Relaxed structures: amorphous Ta77N23

A learned potential made each cell by melting and quenching, and DFT then relaxed it at 0 K.

A cell of the glass, with its volume free (23 N and 77 Ta atoms), relaxed in r2SCAN:
100
Lattice="11.5617 0 0 0 11.5617 0 0 0 11.5617" pbc="T T T"
Ta 7.308 7.351 0.066
N 7.943 5.316 0.243
N 6.982 9.575 0.44
N 3.981 1.269 0.476
Ta 9.04 9.678 0.667
Ta 11.036 3.451 0.781
Ta 6.754 0.195 0.907
N 1.532 4.009 1.018
N 10.859 5.554 0.982
Ta 9.777 0.913 1.15
N 6.436 2.497 1.145
Ta 2.306 7.94 1.215
Ta 6.329 4.688 1.492
Ta 3.716 10.882 1.506
Ta 0.51 10.423 1.567
Ta 3.419 4.652 1.698
Ta 10.711 7.545 1.699
Ta 4.988 7.334 1.981
Ta 1.092 1.686 2.072
Ta 9.062 5.023 2.177
Ta 4.531 2.075 2.304
Ta 0.809 5.51 2.504
N 2.186 9.676 2.611
Ta 6.792 9.155 2.688
Ta 7.582 2.488 2.904
N 5.108 5.565 2.955
Ta 8.357 11.522 3.321
Ta 10.609 3.112 3.698
Ta 2.5 0.109 3.773
Ta 9.626 9.113 3.811
Ta 5.548 11.479 3.751
Ta 0.917 8.374 3.888
Ta 3.702 9.081 3.907
Ta 11.094 11.536 3.897
Ta 2.311 3.49 4.013
Ta 3.327 6.35 4.105
Ta 6.789 6.39 4.078
N 7.966 8.043 4.172
Ta 5.247 3.99 4.301
Ta 9.719 6.461 4.451
N 5.457 9.662 4.815
N 0.519 3.622 5.059
N 11.312 9.728 5.067
Ta 8.35 4.055 5.234
Ta 0.831 5.748 5.365
N 5.009 5.872 5.499
Ta 9.328 1.45 5.627
Ta 0.921 1.69 5.676
Ta 3.65 1.85 5.701
Ta 6.489 1.858 5.676
N 8.09 6.101 5.92
Ta 5.146 7.968 6.108
Ta 1.575 10.496 6.122
Ta 4.607 10.931 6.32
Ta 3.341 4.713 6.412
Ta 7.926 8.177 6.375
Ta 11.01 8.021 6.456
Ta 2.421 7.892 6.637
Ta 10.057 10.515 6.581
Ta 10.9 3.826 6.75
Ta 6.342 5.141 6.936
N 1.314 4.848 7.19
Ta 7.407 11.213 7.333
N 6.205 9.455 7.491
N 9.239 0.646 7.707
Ta 9.069 5.747 7.829
Ta 11.264 1.117 8.016
Ta 8.475 2.784 7.96
N 4.07 7.506 8.004
Ta 5.007 2.707 8.096
Ta 2.589 0.633 8.361
Ta 1.817 3.365 8.477
Ta 0.372 6.291 8.519
Ta 3.927 9.648 8.481
Ta 0.675 9.675 8.502
Ta 3.932 5.47 8.852
Ta 6.025 7.444 8.898
Ta 9.327 8.329 9.055
N 3.552 2.278 9.493
N 8.845 4.275 9.494
Ta 6.967 1.244 9.598
Ta 10.841 3.458 9.636
Ta 6.944 9.868 9.736
Ta 6.807 4.805 9.769
Ta 2.61 7.708 9.789
Ta 9.477 11.33 9.757
Ta 4.559 0.293 10.313
Ta 0.338 0.913 10.7
Ta 2.235 10.355 10.709
Ta 9.752 5.831 10.771
Ta 11.54 8.604 10.873
Ta 5.155 2.952 11.132
Ta 1.162 5.621 11.104
N 8.274 1.034 11.198
Ta 2.388 2.624 11.242
Ta 4.522 6.159 11.216
N 9.474 7.857 11.284
Ta 4.925 9.134 11.347
Ta 8.355 3.151 11.374
N 10.634 10.849 11.527

A cell of the glass, with its volume free (23 N and 77 Ta atoms), relaxed in r2SCAN:
100
Lattice="11.617 0 0 0 11.617 0 0 0 11.617" pbc="T T T"
Ta 4.09 2.926 0.103
Ta 7.133 8.275 0.245
Ta 6.893 3.63 0.488
Ta 5.035 5.768 0.632
Ta 3.746 10.226 0.627
Ta 0.441 3.019 0.652
Ta 0.43 8.656 0.736
Ta 2.73 7.281 0.782
Ta 9.54 10.142 0.819
N 0.787 1.021 0.907
Ta 6.725 10.941 1.268
Ta 9.618 7.311 1.476
Ta 9.54 4.322 1.645
Ta 2.361 4.689 1.655
N 8.616 0.303 1.815
N 0.094 4.746 1.795
Ta 1.432 11.01 1.943
Ta 10.6 1.149 2.112
Ta 5.068 8.441 2.103
Ta 4.545 0.573 2.623
Ta 7.613 2.01 2.615
Ta 7.106 5.913 2.61
Ta 2.153 2.037 2.719
Ta 4.719 3.542 2.806
N 3.521 10.348 2.76
Ta 0.557 6.49 2.9
N 9.495 2.826 3.155
Ta 7.574 8.693 3.223
Ta 2.43 8.681 3.298
Ta 11.139 9.304 3.338
Ta 4.153 6.234 3.439
Ta 11.383 3.566 3.65
N 5.79 1.979 3.697
Ta 8.899 11.06 3.673
N 5.978 7.34 3.831
N 1.255 10.322 4.137
Ta 9.454 6.869 4.32
N 9.365 9.022 4.319
N 7.967 5.365 4.549
Ta 0.479 0.576 4.616
Ta 2.341 4.414 4.574
N 0.736 7.789 4.599
N 1.312 2.506 4.688
Ta 6.7 3.695 4.695
Ta 6.403 0.372 4.838
Ta 3.208 10.931 4.916
Ta 9.182 1.898 5.051
Ta 4.829 8.482 5.2
N 8.482 11.475 5.683
Ta 0.008 5.829 5.846
Ta 2.433 7.029 5.759
Ta 3.081 2.066 5.913
Ta 6.885 6.682 5.88
Ta 0.654 9.375 5.978
Ta 9.198 4.509 6.102
Ta 8.403 9.38 6.06
Ta 4.637 4.612 6.26
N 4.52 10.174 6.348
Ta 0.101 2.856 6.497
Ta 10.419 11.599 6.694
N 10.369 9.397 6.842
Ta 6.577 2.663 7.125
Ta 4.772 0.358 7.348
N 7.671 7.96 7.349
Ta 9.701 7.346 7.433
Ta 7.551 0.211 7.506
N 1.908 2.521 7.634
Ta 2.006 4.741 7.553
Ta 2.947 9.371 7.621
Ta 5.985 9.322 7.674
Ta 1.439 0.367 7.95
Ta 4.344 6.776 7.867
Ta 9.598 2.044 8.371
N 3.933 4.708 8.412
Ta 8.002 4.512 8.601
Ta 10.712 5.049 8.572
Ta 11.168 9.805 8.712
Ta 3.739 2.578 8.836
Ta 1.205 7.314 8.769
Ta 7.121 7.259 9.169
Ta 0.817 2.947 9.5
N 1.007 5.21 9.465
Ta 6.491 2.005 9.696
Ta 5.607 4.747 9.659
N 6.261 9.134 9.872
Ta 7.97 10.382 9.93
Ta 4.979 11.134 9.962
Ta 4.351 8.196 10.122
N 0.41 8.571 10.229
Ta 1.981 9.953 10.198
Ta 9.938 7.952 10.323
Ta 2.886 5.267 10.356
N 10.009 10.145 10.394
Ta 11.168 0.397 10.726
Ta 9.801 3.326 10.683
N 6.709 0.162 10.892
Ta 2.356 0.886 11.124
Ta 8.349 5.771 11.191
Ta 0.027 5.67 11.413
Ta 8.377 1.19 11.573

A cell of the glass, with its volume free (23 N and 77 Ta atoms), relaxed in r2SCAN:
100
Lattice="11.5696 0 0 0 11.5696 0 0 0 11.5696" pbc="T T T"
Ta 8.296 10.355 0.001
N 1.743 10.259 0.064
Ta 1.355 0.737 0.202
N 0.308 4.249 0.237
Ta 0.623 6.348 0.229
Ta 9.374 7.642 0.337
Ta 6.732 5.632 0.397
Ta 10.052 1.03 0.472
Ta 4.135 1.649 0.534
Ta 9.651 4.772 0.736
N 2.388 7.427 0.715
N 11.242 8.526 0.722
Ta 5.675 10.695 0.912
N 9.072 2.821 0.991
Ta 4.282 8.252 1.355
N 6.132 1.196 1.489
N 0.196 1.778 1.761
Ta 7.125 3.082 1.783
Ta 4.322 4.218 1.803
Ta 2.994 10.97 2.031
Ta 7.109 8.522 2.053
Ta 1.268 8.815 2.055
Ta 10.101 9.776 2.174
Ta 0.498 4.125 2.257
N 6.189 4.942 2.455
Ta 2.45 6.133 2.452
N 9.17 7.774 2.507
Ta 2.339 2.207 2.667
Ta 7.56 11.453 2.739
Ta 8.12 5.894 2.824
Ta 9.915 2.512 3.024
Ta 0.399 0.165 3.129
Ta 4.992 1.413 3.271
Ta 11.119 6.782 3.338
Ta 5.216 6.604 3.423
Ta 4.868 9.947 3.476
N 8.218 3.716 3.561
N 1.09 5.241 3.939
Ta 2.933 8.053 4.432
Ta 6.12 4.227 4.535
Ta 8.977 8.501 4.462
Ta 3.114 4.284 4.627
Ta 9.6 11.4 4.648
N 10.941 1.491 4.665
Ta 7.658 1.999 4.812
Ta 0.426 3.274 4.917
Ta 9.436 4.817 4.941
Ta 0.09 9.241 4.863
Ta 6.374 8.762 5.035
Ta 2.537 10.695 4.964
Ta 5.758 0.23 5.639
Ta 3.183 1.638 5.835
Ta 1.074 6.082 5.925
Ta 7.312 6.388 5.97
Ta 0.57 0.636 6.162
N 8.046 8.402 6.372
Ta 4.31 6.628 6.521
N 0.999 10.165 6.553
N 5.942 5.053 6.7
Ta 9.707 1.862 6.761
N 2.938 5.002 6.775
Ta 10.054 7.486 6.757
Ta 4.445 9.715 6.783
Ta 8.02 10.538 6.82
N 9.028 5.639 6.988
N 4.751 1.525 7.129
Ta 4.581 3.67 7.297
Ta 7.702 3.966 7.315
Ta 10.774 4.629 7.336
Ta 1.777 8.344 7.279
Ta 1.675 3.396 7.468
N 1.907 1.324 7.775
Ta 10.793 10.404 7.785
Ta 6.624 8.185 7.926
Ta 6.561 1.511 8.068
Ta 2.244 10.816 8.195
N 8.456 2.318 8.344
N 4.238 10.677 8.745
Ta 2.378 5.829 8.786
Ta 5.816 5.782 8.959
Ta 3.694 1.473 9.123
Ta 11.3 7.207 9.143
Ta 4.142 8.254 9.117
Ta 0.258 1.297 9.224
Ta 9.025 0.48 9.32
Ta 8.951 9.004 9.252
Ta 6.29 10.575 9.263
Ta 8.64 5.987 9.43
Ta 11.125 4.086 9.941
N 10.215 2.153 10.206
Ta 8.317 3.18 10.26
Ta 5.189 3.572 10.372
Ta 1.872 8.481 10.441
N 10.376 6.105 10.715
Ta 6.53 8.135 10.811
Ta 11.112 10.112 10.811
Ta 3.639 10.669 10.771
Ta 6.673 1.148 10.985
Ta 2.226 3.695 11.07
Ta 3.764 6.102 11.21

A cell of the glass, with its volume free (23 N and 77 Ta atoms), relaxed in r2SCAN:
100
Lattice="11.6213 0 0 0 11.6213 0 0 0 11.6213" pbc="T T T"
Ta 4.774 9.513 0.245
Ta 9.009 2.544 0.311
N 2.319 0.853 0.38
N 5.269 2.52 0.37
Ta 2.189 4.928 0.454
Ta 4.749 6.471 0.676
N 7.702 9.082 0.924
Ta 4.427 0.646 0.963
Ta 0.244 6.877 1.243
Ta 11.208 9.892 1.488
Ta 11.277 3.82 1.557
N 9.224 4.402 1.569
N 1.335 8.661 1.674
Ta 2.295 10.617 1.706
Ta 6.704 1.971 1.903
Ta 4.343 3.706 1.915
Ta 7.264 5.226 1.899
Ta 7.698 10.837 1.933
Ta 1.86 2.188 2.11
N 3.405 5.744 2.053
Ta 9.21 8.062 2.198
Ta 9.985 1.044 2.315
Ta 6.265 8.11 2.267
Ta 3.224 8.06 2.602
Ta 5.045 10.557 3.094
Ta 1.666 5.365 3.192
Ta 8.861 3.333 3.347
Ta 10.387 5.836 3.618
Ta 0.559 0.188 3.659
Ta 4.756 5.936 3.766
Ta 3.763 1.251 3.863
Ta 0.397 8.389 3.854
Ta 9.783 10.404 3.983
Ta 7.425 0.676 4.295
Ta 6.13 3.325 4.254
Ta 11.5 3.3 4.297
Ta 7.632 6.331 4.327
Ta 7.341 9.424 4.495
Ta 2.627 10.213 4.696
Ta 3.09 4.013 5.02
N 8.049 2.548 5.207
Ta 2.388 7.162 5.336
Ta 4.798 8.502 5.258
Ta 9.942 1.31 5.447
N 5.865 6.744 5.447
Ta 9.614 7.841 5.635
N 1.315 8.889 5.845
Ta 1.392 1.745 5.864
Ta 8.804 4.396 6.096
Ta 5.397 11.271 6.101
Ta 0.519 5.244 6.25
Ta 0.07 10.562 6.237
Ta 5.832 4.943 6.372
Ta 4.345 2.324 6.533
N 3.75 9.887 6.507
N 6.511 9.657 6.647
Ta 8.607 10.659 6.616
Ta 7.1 7.721 6.846
Ta 7.234 1.889 7.069
Ta 0.147 7.828 7.255
Ta 2.767 11.524 7.325
N 10.348 9.489 7.368
Ta 10.793 2.943 7.476
Ta 3.202 5.86 7.602
N 7.185 3.962 7.696
Ta 2.616 8.806 7.973
N 5.153 5.735 8.176
Ta 2.076 3.437 8.272
N 0.167 4.509 8.361
Ta 10.101 5.764 8.396
Ta 0.659 1.022 8.659
Ta 9.051 8.556 8.664
Ta 4.677 0.858 8.836
Ta 5.226 3.627 8.779
Ta 6.693 10.306 8.812
Ta 9.269 0.831 8.932
Ta 7.21 5.819 8.896
Ta 8.442 3.417 9.301
Ta 11.6 10.157 9.251
N 2.836 7.13 9.358
Ta 4.864 7.563 9.496
Ta 1.052 6.037 9.632
N 8.942 6.806 9.858
N 7.837 11.492 10.092
N 1.979 4.048 10.224
Ta 11.381 3.37 10.289
N 5.944 9.077 10.258
Ta 2.685 11.037 10.324
Ta 6.636 1.42 10.563
N 5.963 6.248 10.573
Ta 10.664 7.92 10.652
Ta 3.352 2.572 10.909
Ta 8.907 10.173 11.08
Ta 6.258 4.242 11.242
Ta 7.45 7.61 11.222
Ta 2.383 8.257 11.152
N 10.939 10.239 11.166
Ta 9.453 5.408 11.378
N 0.006 5.196 11.503
Ta 0.216 0.686 11.563

A cell of the glass, with its volume free (23 N and 77 Ta atoms), relaxed in r2SCAN:
100
Lattice="11.582 0 0 0 11.582 0 0 0 11.582" pbc="T T T"
Ta 8.109 2.168 0.022
Ta 11.324 1.955 0.106
Ta 3.981 10.473 0.473
Ta 2.499 1.812 0.69
Ta 3.203 7.558 0.772
Ta 3.928 4.591 0.903
Ta 1.117 4.944 0.885
Ta 0.875 10.44 1.154
N 9.748 2.695 1.278
Ta 8.303 8.724 1.334
N 2.509 9.313 1.592
Ta 6.358 6.223 1.744
Ta 6.842 11.529 1.744
Ta 8.506 4.29 1.86
N 8.836 10.611 1.929
N 2.303 6.085 2.111
Ta 10.26 6.422 2.07
Ta 6.004 3 2.218
Ta 9.71 0.866 2.323
N 4.871 10.554 2.474
Ta 1.103 7.871 2.578
Ta 4.12 0.831 2.725
Ta 11.199 3.33 2.674
Ta 5.782 8.748 2.695
N 4.926 4.729 2.772
Ta 1.055 0.822 3.034
Ta 10.433 9.435 3.039
Ta 2.732 3.133 3.341
Ta 3.905 6.48 3.288
N 6.234 1.153 3.447
Ta 3.179 9.53 3.614
Ta 1.154 5.337 3.774
Ta 8.128 7.515 4.017
Ta 8.183 10.452 4.099
Ta 8.089 2.008 4.17
Ta 6.662 4.97 4.161
Ta 9.599 4.528 4.608
N 6.606 8.942 4.649
Ta 5.524 10.848 4.638
Ta 11 7.103 4.915
Ta 10.623 0.636 5.028
Ta 5.223 2.119 5.041
Ta 0.801 9.828 5.068
Ta 2.736 0.567 5.236
N 3.154 2.736 5.339
Ta 2.305 7.374 5.412
Ta 3.953 4.739 5.456
Ta 5.211 7.573 5.559
Ta 0.949 3.202 5.73
N 0.775 5.463 5.816
Ta 9.667 9.187 6.121
Ta 7.133 3.499 6.417
Ta 8.503 6.302 6.483
Ta 8.051 0.423 6.794
Ta 9.922 2.722 6.808
Ta 6.935 9.443 6.764
Ta 3.516 9.628 6.751
N 11.459 9.988 6.948
N 10.367 7.288 6.964
Ta 5.168 0.209 7.272
N 10.102 0.589 7.348
N 3.057 0.351 7.373
Ta 3.343 2.587 7.389
Ta 0.959 0.181 7.481
N 7.032 5.34 7.474
Ta 11.055 5.253 7.452
N 5.171 8.264 7.491
Ta 2.299 5.419 7.605
Ta 0.725 8.166 7.581
N 8.099 2.417 7.934
Ta 5.137 4.755 8.027
N 10.318 3.635 8.749
Ta 6.688 7.021 8.728
N 2.372 7.292 8.691
Ta 10.381 10.352 8.688
Ta 6.147 2.232 8.904
Ta 0.737 2.976 8.938
Ta 8.317 4.423 8.919
Ta 9.822 7.207 8.982
Ta 5.066 9.497 9.128
Ta 9.627 1.55 9.257
Ta 3.402 0.618 9.508
Ta 3.978 6.603 9.781
Ta 2.121 9.205 9.77
Ta 8.171 9.141 9.882
Ta 3.377 3.6 9.996
Ta 0.982 6.274 9.966
Ta 6.768 11.44 10.203
Ta 0.734 11.534 10.264
N 1.716 2.013 10.437
Ta 10.45 4.599 10.737
N 3.942 8.755 10.719
Ta 6.164 4.459 10.849
N 8.3 4.311 11.132
N 2.692 5.67 11.131
Ta 8.343 6.462 11.225
Ta 11.094 8.445 11.266
Ta 5.986 8.13 11.381
Ta 5.169 1.727 11.533
Ta 9.638 11.003 11.531
